Relaxed structures from a DFT study of interstitial O in amorphous In-Ga-Zn oxide (In:Ga:Zn = 3:1:1)

They can include metastable forms and reference structures, such as a clean host or a free molecule. Learned potentials proposed many of the starting structures, and made any amorphous part.

A periodic cell (Ga14In42O99Zn14), relaxed in r2SCAN:
169
Lattice="12.9995 0 0 0 12.9995 0 0 0 12.9995" pbc="T T T"
O 2.415 2.452 0.138
O 4.867 5.449 0.118
O 5.442 8.357 0.087
O 12.514 2.333 0.173
O 7.5 6.099 0.322
In 0.795 4.047 0.358
In 1.727 11.33 0.428
In 9.015 4.468 0.605
O 9.047 12.496 0.624
O 9.769 2.511 0.71
O 8.731 9.588 0.707
In 12.781 8.873 0.839
Zn 3.796 1.203 0.896
O 8.215 7.199 0.951
In 5.569 3.81 1.095
O 3.613 10.406 1.079
O 11.421 10.775 1.097
Ga 5.259 11.292 1.146
O 2.393 4.835 1.371
O 0.256 6.899 1.4
Zn 6.923 8.739 1.352
O 10.95 7.928 1.545
O 1.002 0.023 1.743
Zn 4.966 6.693 1.671
O 3.119 7.728 1.832
O 4.849 12.904 1.812
In 11.442 2.361 1.927
O 7.429 3.96 1.93
O 0.918 10.195 2.039
O 12.437 4.401 2.058
Ga 1.846 6.403 2.118
Ga 11.581 6.205 2.232
O 6.483 10.448 2.205
O 4.447 2.486 2.305
O 9.874 5.366 2.321
In 10.022 9.717 2.399
Ga 9.09 12.991 2.363
In 12.377 11.878 2.643
O 10.877 0.447 2.654
O 6.371 7.467 2.853
O 7.739 1.05 3.015
O 4.775 5.14 2.957
In 2.789 9.612 3.006
In 8.302 6.555 3.078
In 3.065 3.894 3.203
In 5.545 0.976 3.497
O 9.075 11.41 3.481
In 8.01 3.08 3.62
In 1.823 0.479 3.693
O 9.163 8.347 3.736
O 1.487 2.605 3.802
O 1.59 5.593 3.791
O 11.15 2.944 3.904
O 11.79 6.622 4.045
O 11.649 10.235 3.981
In 7.146 10.885 4.133
O 2.401 11.43 4.105
In 12.97 4.035 4.162
Zn 5.86 8.228 4.524
O 1.538 8.69 4.481
O 4.304 9.466 4.514
O 3.676 0.849 4.629
O 7.657 5.163 4.552
O 0.069 12.662 4.569
O 6.154 2.77 4.697
O 5.823 12.289 4.722
In 5.524 5.032 4.903
In 0.568 6.915 5.088
Zn 10.397 11.291 5.095
In 10.705 8.116 5.17
Ga 10.525 1.899 5.261
In 0.666 10.456 5.324
O 8.826 2.568 5.448
O 3.6 4.125 5.423
O 6.934 9.45 5.536
In 3.977 11.644 5.518
O 10.278 0.112 5.848
O 5.136 6.931 5.857
O 0.05 4.855 6.115
Zn 8.783 4.953 6.137
In 3.338 8.392 6.066
In 3.284 2.175 6.197
Ga 6.939 2.322 6.33
O 9.409 6.892 6.311
O 9.879 9.799 6.268
O 11.934 2.216 6.419
O 12.413 8.145 6.477
In 12.775 0.288 6.634
O 2.013 6.908 6.593
Zn 8.23 8.685 6.646
O 2.443 10.257 6.619
O 1.878 0.669 6.72
O 12.411 11.225 6.838
O 7.346 0.666 7.046
O 5.141 2.135 7.242
In 2.756 5.078 7.213
Ga 9.097 0.208 7.278
O 7.334 3.919 7.257
Ga 11.941 3.909 7.261
O 10.151 4.32 7.37
O 4.478 11.847 7.553
O 2.32 3.155 7.982
O 4.655 5.275 8.062
In 5.672 7.066 8.111
In 10.94 10.378 8.071
In 0.225 7.261 8.186
O 7.599 7.644 8.179
O 3.995 8.394 8.221
In 5.595 0.401 8.374
In 9.672 6.798 8.38
O 9.331 11.742 8.359
Zn 5.599 3.719 8.458
O 9.597 1.415 8.626
In 3.163 10.456 8.573
O 12.761 0.623 8.771
In 1.96 1.092 8.768
In 8.771 3.336 8.826
O 1.688 5.913 8.938
O 12.401 3.655 9.028
O 9.853 8.852 8.986
O 11.588 6.486 9.201
O 1.233 8.772 9.281
O 1.981 12.005 9.424
Zn 11.46 1.818 9.513
Zn 2.74 7.524 9.545
O 6.75 2.692 9.606
O 9.039 5.247 9.638
O 3.988 0.972 9.786
In 1.342 4.092 9.902
Zn 0.134 12.093 9.937
O 6.693 12.463 9.855
O 11.889 10.68 9.97
Ga 8.509 9.321 10.093
O 6.683 9.527 10.093
In 8.818 12.771 10.126
O 5.883 6.405 10.436
O 4.134 10.633 10.545
O 1.517 2.031 10.62
O 3.444 4.325 10.649
In 11.285 4.91 10.64
O 10.356 2.967 10.72
Ga 5.908 11.056 10.702
Zn 0.12 9.241 10.758
Zn 3.327 12.367 10.808
O 10.693 0.234 11.224
In 7.799 5.789 11.17
O 9.002 10.855 11.222
In 3.574 2.399 11.319
O 3.334 7.24 11.313
O 8.373 7.868 11.251
Ga 6.866 2.382 11.417
Ga 4.367 5.719 11.397
Zn 6.214 8.143 11.383
O 0.217 4.812 11.535
O 8.194 1.161 11.561
O 11.617 8.98 12.025
In 11.147 11.266 12.015
O 0.202 12.114 12.024
Ga 9.905 1.718 12.068
O 7.578 3.929 12.074
O 10.137 5.734 12.238
O 1.421 9.414 12.392
In 0.939 1.023 12.55
O 5.332 2.275 12.476
O 6.3 11.27 12.546
O 2.884 12.889 12.561
In 9.915 7.834 12.689
In 3.366 8.641 12.82
Ga 8.127 11.134 12.93

A periodic cell (Ga14In42O99Zn14), relaxed in HSE06:
169
Lattice="12.9995 0 0 0 12.9995 0 0 0 12.9995" pbc="T T T"
O 2.437 2.444 0.107
O 4.853 5.444 0.128
O 5.422 8.362 0.091
O 12.566 2.307 0.221
O 7.519 6.106 0.331
In 0.793 4.032 0.359
In 1.72 11.319 0.439
In 9.016 4.473 0.608
O 9.01 12.51 0.64
O 9.809 2.542 0.683
O 8.728 9.588 0.74
In 12.772 8.875 0.845
Zn 3.822 1.205 0.864
O 8.204 7.191 0.952
In 5.575 3.806 1.074
O 3.6 10.393 1.094
O 11.419 10.787 1.092
Ga 5.245 11.282 1.145
O 2.369 4.819 1.383
O 0.248 6.909 1.405
Zn 6.909 8.735 1.357
O 10.952 7.932 1.546
Zn 4.963 6.684 1.686
O 1.007 0.001 1.761
O 4.856 12.904 1.796
In 11.441 2.357 1.928
O 7.428 3.923 1.904
O 3.1 7.716 1.851
O 0.914 10.182 2.038
O 12.431 4.408 2.055
Ga 1.826 6.389 2.121
Ga 11.578 6.21 2.243
O 6.456 10.439 2.21
O 4.462 2.491 2.287
O 9.865 5.38 2.317
In 10.039 9.713 2.415
Ga 9.08 12.986 2.375
O 10.867 0.448 2.646
In 12.366 11.892 2.639
O 6.376 7.46 2.864
O 7.727 1.045 3.017
O 4.768 5.133 2.966
In 2.76 9.6 3.02
In 8.306 6.567 3.082
In 3.08 3.887 3.196
In 5.536 0.973 3.478
O 9.061 11.4 3.479
In 7.969 3.073 3.609
In 1.823 0.483 3.691
O 9.2 8.326 3.746
O 1.51 2.607 3.78
O 1.582 5.596 3.794
O 11.217 2.903 3.908
O 11.797 6.641 4.045
O 11.65 10.286 3.954
In 12.996 4.029 4.14
In 7.139 10.895 4.111
O 2.407 11.432 4.102
O 7.644 5.16 4.534
Zn 5.839 8.232 4.532
O 1.503 8.716 4.518
O 4.269 9.445 4.523
O 3.67 0.853 4.622
O 0.09 12.667 4.582
O 6.145 2.755 4.692
O 5.811 12.284 4.687
In 5.521 5.046 4.895
In 0.565 6.908 5.101
Zn 10.391 11.279 5.098
In 10.69 8.063 5.21
Ga 10.525 1.886 5.252
In 0.683 10.507 5.317
O 8.832 2.572 5.403
O 3.618 4.119 5.428
O 6.949 9.459 5.5
In 3.987 11.646 5.489
O 10.248 0.106 5.838
O 5.134 6.926 5.862
O 0.02 4.827 6.085
Zn 8.776 4.944 6.133
In 3.303 8.405 6.08
In 3.305 2.175 6.197
Ga 6.947 2.313 6.311
O 9.386 6.874 6.348
O 9.906 9.778 6.278
O 11.904 2.177 6.447
O 12.383 8.05 6.506
In 12.795 0.287 6.644
O 2.036 6.879 6.568
O 2.464 10.288 6.624
O 1.882 0.7 6.728
Zn 8.22 8.712 6.653
O 12.412 11.225 6.835
O 7.357 0.67 7.043
O 5.152 2.13 7.238
O 7.34 3.9 7.236
Ga 11.93 3.889 7.244
In 2.787 5.078 7.221
Ga 9.104 0.213 7.287
O 10.143 4.283 7.363
O 4.521 11.882 7.506
O 2.351 3.162 7.98
O 4.666 5.292 8.081
In 5.653 7.086 8.09
In 10.94 10.385 8.079
In 0.173 7.2 8.214
O 7.565 7.666 8.17
O 3.98 8.416 8.219
In 5.615 0.416 8.376
Zn 5.622 3.726 8.428
In 9.626 6.816 8.411
O 9.351 11.756 8.371
In 3.251 10.518 8.538
O 9.592 1.419 8.637
O 12.78 0.617 8.773
In 1.968 1.104 8.767
In 8.771 3.339 8.811
O 1.676 5.898 8.919
O 12.414 3.66 9.008
O 9.834 8.867 8.985
O 11.532 6.465 9.229
O 1.145 8.697 9.296
O 2.005 12.01 9.397
Zn 11.472 1.834 9.479
Zn 2.7 7.546 9.549
O 6.767 2.714 9.602
O 8.985 5.247 9.621
O 3.997 0.988 9.781
O 6.719 12.479 9.845
In 1.338 4.092 9.895
Zn 0.158 12.077 9.928
O 11.889 10.685 9.975
Ga 8.528 9.332 10.134
O 6.708 9.544 10.126
In 8.837 12.774 10.137
O 5.884 6.408 10.463
O 4.177 10.69 10.488
O 1.53 2.034 10.609
O 10.381 2.973 10.712
O 3.424 4.349 10.666
In 11.283 4.904 10.655
Ga 5.943 11.08 10.709
Zn 0.088 9.214 10.774
Zn 3.324 12.387 10.803
O 10.687 0.228 11.245
In 7.794 5.793 11.179
O 9.013 10.864 11.245
In 3.582 2.425 11.295
O 3.345 7.267 11.31
O 8.39 7.863 11.261
Ga 6.881 2.4 11.407
Ga 4.361 5.737 11.407
Zn 6.2 8.149 11.383
O 8.206 1.18 11.546
O 0.211 4.779 11.536
O 11.598 8.983 12.046
In 11.164 11.273 12.018
O 0.216 12.118 12.024
Ga 9.909 1.73 12.053
O 7.586 3.94 12.076
O 10.129 5.733 12.235
O 5.337 2.293 12.447
O 1.417 9.407 12.41
In 0.967 1.016 12.542
O 6.306 11.268 12.555
O 2.876 12.862 12.567
In 9.91 7.825 12.71
In 3.344 8.616 12.858
Ga 8.132 11.128 12.954

A periodic cell (Ga14In42O99Zn14, charge -1, net moment 1 μB), relaxed in r2SCAN:
169
Lattice="12.9995 0 0 0 12.9995 0 0 0 12.9995" pbc="T T T"
O 2.485 2.456 0.116
O 5.392 8.443 0.125
O 12.55 2.364 0.179
O 4.995 5.605 0.204
In 0.878 4.036 0.373
In 1.651 11.355 0.486
O 9.731 2.714 0.64
In 9.012 4.754 0.644
O 8.638 9.53 0.692
O 8.844 12.577 0.679
Zn 3.894 1.281 0.881
O 8.156 6.847 0.864
In 12.695 8.902 0.851
In 5.673 3.89 1.081
O 3.556 10.447 1.14
O 11.317 10.836 1.124
Ga 5.237 11.293 1.174
Zn 6.958 8.616 1.316
O 2.452 4.893 1.376
O 0.235 6.951 1.418
O 10.895 7.957 1.577
O 0.938 0.037 1.765
Zn 4.885 6.743 1.812
O 4.842 12.925 1.836
In 11.378 2.471 1.867
O 3.077 7.772 1.891
O 7.448 4.274 2.038
O 12.489 4.448 2.036
Ga 1.812 6.428 2.128
O 0.831 10.213 2.087
Ga 11.58 6.241 2.241
O 6.478 10.421 2.188
O 4.547 2.562 2.317
Ga 9.018 0.06 2.391
In 9.942 9.735 2.389
O 9.941 5.335 2.475
O 10.805 0.54 2.65
In 12.282 11.941 2.651
O 6.342 7.537 2.869
O 7.711 1.19 3.009
In 8.25 6.55 2.993
In 2.718 9.632 3.034
O 4.77 5.225 3.09
In 3.134 3.925 3.201
In 5.56 1.025 3.509
O 9.038 11.463 3.496
In 8.002 3.207 3.635
In 1.812 0.501 3.678
O 1.549 2.61 3.692
O 9.077 8.384 3.736
O 1.595 5.636 3.8
O 11.281 2.943 3.883
O 11.797 6.72 4.048
O 11.59 10.246 4.015
In 0.066 4.026 4.102
In 7.111 10.869 4.11
O 2.379 11.464 4.118
Zn 5.835 8.277 4.53
O 4.269 9.524 4.511
O 3.674 0.855 4.633
O 7.61 5.27 4.616
O 1.466 8.72 4.555
O 0.041 12.682 4.573
O 6.185 2.818 4.733
O 5.844 12.323 4.721
In 5.501 5.059 5.05
In 0.53 6.894 5.142
In 10.695 8.204 5.1
Zn 10.334 11.323 5.112
Ga 10.585 1.9 5.193
In 0.663 10.559 5.3
O 8.91 2.608 5.392
O 3.562 4.094 5.421
In 3.991 11.672 5.508
O 6.895 9.49 5.575
O 10.328 0.141 5.86
O 5.071 7.034 5.87
O 0.233 4.795 6.077
Zn 8.804 5.029 6.111
In 3.31 8.441 6.062
In 3.327 2.151 6.237
Ga 7.011 2.318 6.33
O 9.372 6.977 6.292
O 9.861 9.83 6.285
O 11.964 2.218 6.404
O 2.015 6.926 6.611
Zn 8.229 8.626 6.56
O 2.412 10.285 6.629
In 12.737 0.272 6.665
O 1.847 0.685 6.726
O 12.216 7.864 6.655
O 12.405 11.197 6.872
O 7.417 0.696 7.109
O 5.21 2.107 7.203
O 7.494 3.885 7.233
Ga 12.109 3.886 7.224
In 2.79 5.057 7.2
Ga 9.186 0.319 7.332
O 10.375 4.571 7.255
O 4.461 11.852 7.545
O 4.826 5.169 7.773
O 2.397 3.139 8.027
In 10.293 6.763 8.142
In 5.568 7.067 8.111
In 10.879 10.385 8.119
In 0.496 7.338 8.224
O 7.486 7.722 8.182
O 3.953 8.414 8.242
In 5.589 0.39 8.405
O 9.423 11.874 8.421
Zn 5.729 3.674 8.511
O 9.727 1.601 8.552
In 3.122 10.472 8.584
O 12.749 0.625 8.796
In 1.917 1.075 8.784
In 9.066 3.555 8.753
O 9.871 8.735 8.927
O 12.504 3.693 9.003
O 1.92 5.931 8.976
O 11.95 6.609 9.37
O 1.342 8.868 9.38
O 1.916 11.976 9.451
Zn 11.503 1.862 9.563
O 9.408 5.489 9.599
Ga 8.206 8.707 9.624
Zn 2.843 7.599 9.688
O 3.862 0.756 9.801
O 7.242 3.817 9.831
O 6.705 12.387 9.834
O 5.6 2.22 9.888
In 1.43 4.117 9.929
O 11.865 10.663 9.982
Zn 0.078 12.1 9.981
O 6.638 9.46 10.16
In 8.782 12.763 10.222
O 5.75 6.45 10.405
O 4.121 10.581 10.544
O 1.568 2.047 10.63
O 10.447 3.122 10.696
In 11.41 5.041 10.732
Ga 5.905 11.015 10.717
O 3.473 4.338 10.751
In 7.723 5.637 10.839
Zn 0.056 9.222 10.793
Zn 3.218 12.234 10.895
O 10.669 0.369 11.24
O 8.238 7.661 11.188
In 3.701 2.359 11.251
O 8.185 1.439 11.366
Ga 6.831 2.646 11.353
O 9.034 10.992 11.353
Ga 4.333 5.743 11.52
O 3.228 7.21 11.472
Zn 6.214 8.088 11.495
O 0.34 4.838 11.562
Ga 9.88 1.895 12.008
In 11.069 11.29 12.008
O 0.141 12.15 12.049
O 11.536 8.991 12.058
O 7.414 4.205 12.339
O 10.35 5.796 12.369
O 1.37 9.45 12.437
In 0.972 1.052 12.547
O 5.378 2.364 12.578
O 6.241 11.285 12.553
O 2.854 12.87 12.612
In 9.752 7.816 12.726
In 3.325 8.697 12.88
Ga 8.076 11.138 12.95

A periodic cell (Ga14In42O99Zn14, charge -1, net moment 1 μB), relaxed in HSE06:
169
Lattice="12.9995 0 0 0 12.9995 0 0 0 12.9995" pbc="T T T"
O 2.497 2.442 0.095
O 12.595 2.332 0.222
O 4.971 5.577 0.201
O 5.378 8.414 0.151
In 0.869 4.019 0.371
In 1.65 11.341 0.49
O 9.769 2.739 0.614
In 9.014 4.76 0.653
O 8.639 9.527 0.717
O 8.783 12.586 0.7
In 12.695 8.896 0.847
Zn 3.908 1.274 0.866
O 8.162 6.843 0.885
In 5.672 3.881 1.073
O 11.32 10.844 1.12
O 3.549 10.431 1.157
Ga 5.228 11.283 1.176
Zn 6.951 8.62 1.342
O 2.421 4.869 1.388
O 0.23 6.951 1.417
O 10.901 7.962 1.569
O 0.952 0.007 1.788
Zn 4.895 6.741 1.798
O 4.853 12.922 1.825
In 11.377 2.452 1.863
O 3.059 7.757 1.909
O 7.449 4.228 2.017
O 12.482 4.446 2.036
Ga 1.796 6.41 2.131
O 0.832 10.194 2.079
Ga 11.579 6.247 2.248
O 6.452 10.41 2.203
O 4.555 2.56 2.309
Ga 9.012 0.049 2.402
In 9.965 9.733 2.397
O 9.939 5.346 2.478
O 10.802 0.521 2.619
In 12.284 11.942 2.649
O 6.347 7.519 2.888
O 7.709 1.176 3.034
In 8.265 6.564 3.001
In 2.691 9.621 3.05
O 4.755 5.216 3.071
In 3.14 3.913 3.194
In 5.553 1.016 3.5
O 9.029 11.45 3.496
In 7.972 3.193 3.629
In 1.811 0.495 3.688
O 1.574 2.606 3.698
O 9.111 8.375 3.735
O 1.585 5.633 3.801
O 11.329 2.887 3.875
O 11.802 6.763 4.038
O 11.592 10.285 3.994
In 0.08 4.008 4.077
In 7.111 10.878 4.098
O 2.378 11.459 4.127
Zn 5.809 8.28 4.54
O 4.232 9.501 4.527
O 3.67 0.857 4.633
O 7.598 5.268 4.597
O 1.441 8.731 4.59
O 0.054 12.687 4.586
O 6.178 2.808 4.729
O 5.827 12.309 4.694
In 5.499 5.082 5.002
In 0.521 6.878 5.146
In 10.687 8.185 5.124
Zn 10.339 11.328 5.113
Ga 10.579 1.905 5.198
In 0.666 10.579 5.314
O 8.92 2.651 5.369
O 3.59 4.106 5.432
O 6.911 9.49 5.541
In 3.993 11.669 5.491
O 10.29 0.151 5.85
O 5.055 7.019 5.877
O 0.181 4.786 6.03
Zn 8.797 5.019 6.099
In 3.273 8.441 6.076
In 3.34 2.162 6.234
Ga 7.002 2.324 6.325
O 9.357 6.974 6.308
O 9.883 9.826 6.29
O 11.942 2.203 6.422
O 2.008 6.904 6.609
Zn 8.231 8.648 6.569
O 2.421 10.301 6.637
In 12.759 0.284 6.669
O 1.854 0.717 6.735
O 12.204 7.813 6.663
O 12.392 11.214 6.867
O 7.42 0.71 7.102
O 5.211 2.111 7.206
O 7.491 3.881 7.23
Ga 12.095 3.887 7.206
In 2.823 5.066 7.22
Ga 9.185 0.335 7.341
O 10.365 4.572 7.261
O 4.484 11.878 7.513
O 4.808 5.212 7.852
O 2.407 3.154 8.013
In 10.283 6.756 8.146
In 5.551 7.097 8.106
In 10.867 10.401 8.129
In 0.474 7.302 8.228
O 7.45 7.761 8.182
O 3.938 8.433 8.239
In 5.603 0.397 8.399
O 9.432 11.899 8.435
O 9.732 1.628 8.539
Zn 5.748 3.698 8.483
In 3.173 10.52 8.559
In 9.061 3.564 8.749
O 12.769 0.625 8.791
In 1.932 1.087 8.785
O 9.854 8.737 8.906
O 12.518 3.695 8.975
O 1.905 5.926 8.976
O 11.927 6.586 9.371
O 1.286 8.829 9.377
O 1.936 11.985 9.43
Zn 11.52 1.886 9.52
O 9.386 5.49 9.59
Ga 8.205 8.687 9.637
Zn 2.807 7.621 9.694
O 3.881 0.807 9.794
O 7.243 3.802 9.832
O 6.723 12.399 9.826
O 5.638 2.225 9.882
In 1.418 4.117 9.921
O 11.859 10.67 9.982
Zn 0.098 12.088 9.965
O 6.667 9.467 10.206
In 8.794 12.757 10.246
O 5.764 6.45 10.424
O 4.155 10.634 10.489
O 1.569 2.051 10.621
O 10.469 3.131 10.684
In 11.398 5.048 10.744
Ga 5.931 11.029 10.718
O 3.456 4.349 10.757
In 7.72 5.631 10.834
Zn 0.032 9.204 10.795
Zn 3.233 12.266 10.878
In 3.697 2.385 11.247
O 8.246 7.646 11.197
O 10.667 0.366 11.253
O 8.203 1.449 11.36
Ga 6.854 2.654 11.367
O 9.051 11.007 11.382
Ga 4.335 5.75 11.511
O 3.262 7.238 11.466
Zn 6.212 8.085 11.515
O 0.323 4.804 11.561
Ga 9.897 1.909 11.988
In 11.085 11.294 12.01
O 0.153 12.148 12.047
O 11.529 8.992 12.069
O 7.435 4.216 12.333
O 10.334 5.8 12.366
In 0.993 1.039 12.533
O 1.376 9.439 12.451
O 5.382 2.379 12.558
O 6.242 11.265 12.561
O 2.846 12.845 12.613
In 9.744 7.813 12.743
In 3.309 8.67 12.923
Ga 8.078 11.129 12.967

A periodic cell (Ga14In42O99Zn14, charge -2), relaxed in r2SCAN:
169
Lattice="12.9995 0 0 0 12.9995 0 0 0 12.9995" pbc="T T T"
O 2.527 2.448 0.053
O 5.391 8.455 0.101
O 12.589 2.345 0.19
O 4.992 5.586 0.243
In 0.922 4.006 0.363
In 1.63 11.342 0.502
O 9.743 2.704 0.613
In 9.01 4.732 0.651
O 8.619 9.517 0.715
O 8.808 12.563 0.676
Zn 3.938 1.314 0.828
O 8.147 6.833 0.859
In 12.691 8.894 0.857
In 5.755 3.831 0.969
O 11.303 10.827 1.134
O 3.541 10.434 1.163
Ga 5.204 11.307 1.182
Zn 6.927 8.613 1.311
O 2.467 4.883 1.388
O 0.235 6.95 1.424
O 10.89 7.948 1.58
O 0.926 0.02 1.776
In 11.387 2.463 1.847
O 4.8 12.938 1.843
Zn 4.876 6.684 1.87
O 3.077 7.761 1.9
O 7.446 4.284 2.05
O 12.497 4.45 2.018
Ga 1.813 6.416 2.128
O 0.818 10.201 2.108
O 6.466 10.441 2.179
O 4.604 2.598 2.291
Ga 11.587 6.236 2.254
Ga 9 0.07 2.381
In 9.931 9.733 2.398
O 9.944 5.337 2.47
O 10.79 0.536 2.632
In 12.269 11.939 2.654
O 6.338 7.549 2.863
O 7.694 1.205 2.989
In 8.236 6.544 2.985
In 2.714 9.617 3.049
In 3.184 3.922 3.208
O 4.737 5.292 3.237
In 5.548 1.037 3.505
O 9.022 11.476 3.496
O 1.577 2.599 3.63
In 1.821 0.488 3.666
In 7.968 3.217 3.66
O 9.062 8.381 3.733
O 1.585 5.637 3.798
O 11.309 2.934 3.86
O 11.555 10.24 4.016
In 0.102 4.002 4.075
O 11.789 6.748 4.052
In 7.097 10.872 4.103
O 2.394 11.459 4.134
Zn 5.84 8.267 4.536
O 4.27 9.514 4.515
O 3.669 0.86 4.632
O 7.597 5.284 4.619
O 1.447 8.718 4.572
O 0.042 12.665 4.566
O 5.842 12.333 4.718
O 6.172 2.809 4.755
In 0.523 6.88 5.148
In 10.689 8.235 5.094
Zn 10.313 11.346 5.11
Ga 10.597 1.92 5.185
In 5.492 5.046 5.175
In 0.684 10.571 5.311
O 8.919 2.596 5.378
O 3.527 4.059 5.441
In 4.002 11.682 5.537
O 6.895 9.498 5.571
O 10.351 0.156 5.873
O 5.086 7.068 5.908
O 0.273 4.79 6.048
Zn 8.812 5.083 6.093
In 3.327 8.43 6.078
In 3.315 2.123 6.266
O 9.371 7.018 6.295
O 9.849 9.858 6.289
O 12.018 2.239 6.352
Ga 6.975 2.31 6.366
O 2.021 6.916 6.611
Zn 8.218 8.637 6.574
O 2.421 10.268 6.633
In 12.711 0.268 6.652
O 1.825 0.655 6.717
O 12.183 7.806 6.694
O 12.405 11.187 6.871
O 7.429 0.731 7.189
O 5.193 2.094 7.202
O 7.49 3.913 7.187
Ga 12.13 3.9 7.185
O 10.419 4.63 7.178
In 2.782 5.026 7.209
Ga 9.207 0.393 7.355
O 4.458 11.865 7.574
O 4.867 5.14 7.696
O 2.382 3.112 8.043
In 10.396 6.826 8.108
In 5.563 7.049 8.146
In 10.86 10.422 8.123
In 0.55 7.339 8.23
O 7.47 7.729 8.187
O 3.95 8.399 8.265
O 9.85 1.737 8.429
In 5.516 0.464 8.527
O 9.449 11.95 8.45
Zn 5.787 3.704 8.569
In 3.11 10.465 8.593
In 9.114 3.638 8.688
O 12.712 0.618 8.782
In 1.883 1.001 8.788
O 9.849 8.768 8.904
O 12.519 3.76 8.969
O 1.96 5.914 8.986
O 12.01 6.715 9.431
O 1.364 8.86 9.403
O 1.805 11.873 9.442
Zn 11.547 1.938 9.517
O 9.536 5.552 9.56
Ga 8.193 8.718 9.618
Zn 2.861 7.595 9.728
O 3.732 0.637 9.783
O 7.39 3.939 9.804
O 5.604 2.267 9.887
In 1.454 4.095 9.943
O 6.667 12.365 9.869
O 11.825 10.641 9.997
Zn 12.998 12.113 10.003
O 6.615 9.455 10.157
In 8.733 12.716 10.269
O 5.768 6.418 10.416
O 1.526 2.033 10.607
O 4.077 10.525 10.575
O 10.522 3.13 10.704
In 11.439 5.081 10.713
Ga 5.852 10.992 10.734
O 3.483 4.315 10.774
Zn 0.031 9.199 10.78
In 7.845 5.658 10.854
Zn 3.105 12.159 10.895
In 3.786 2.295 11.126
Ga 6.848 2.682 11.224
O 8.241 7.688 11.189
O 10.636 0.324 11.253
O 8.212 1.474 11.293
O 9.002 10.945 11.376
Ga 4.353 5.716 11.543
O 3.233 7.177 11.505
Zn 6.202 8.062 11.478
O 0.353 4.839 11.568
Ga 9.901 1.899 11.966
In 11.044 11.277 12.025
O 11.524 8.981 12.07
O 0.117 12.145 12.065
O 7.396 4.193 12.335
O 10.259 5.788 12.305
In 1.006 1.045 12.515
O 5.414 2.299 12.543
O 1.36 9.433 12.451
O 6.207 11.282 12.564
O 2.841 12.825 12.622
In 9.74 7.819 12.74
In 3.326 8.688 12.89
Ga 8.036 11.115 12.972
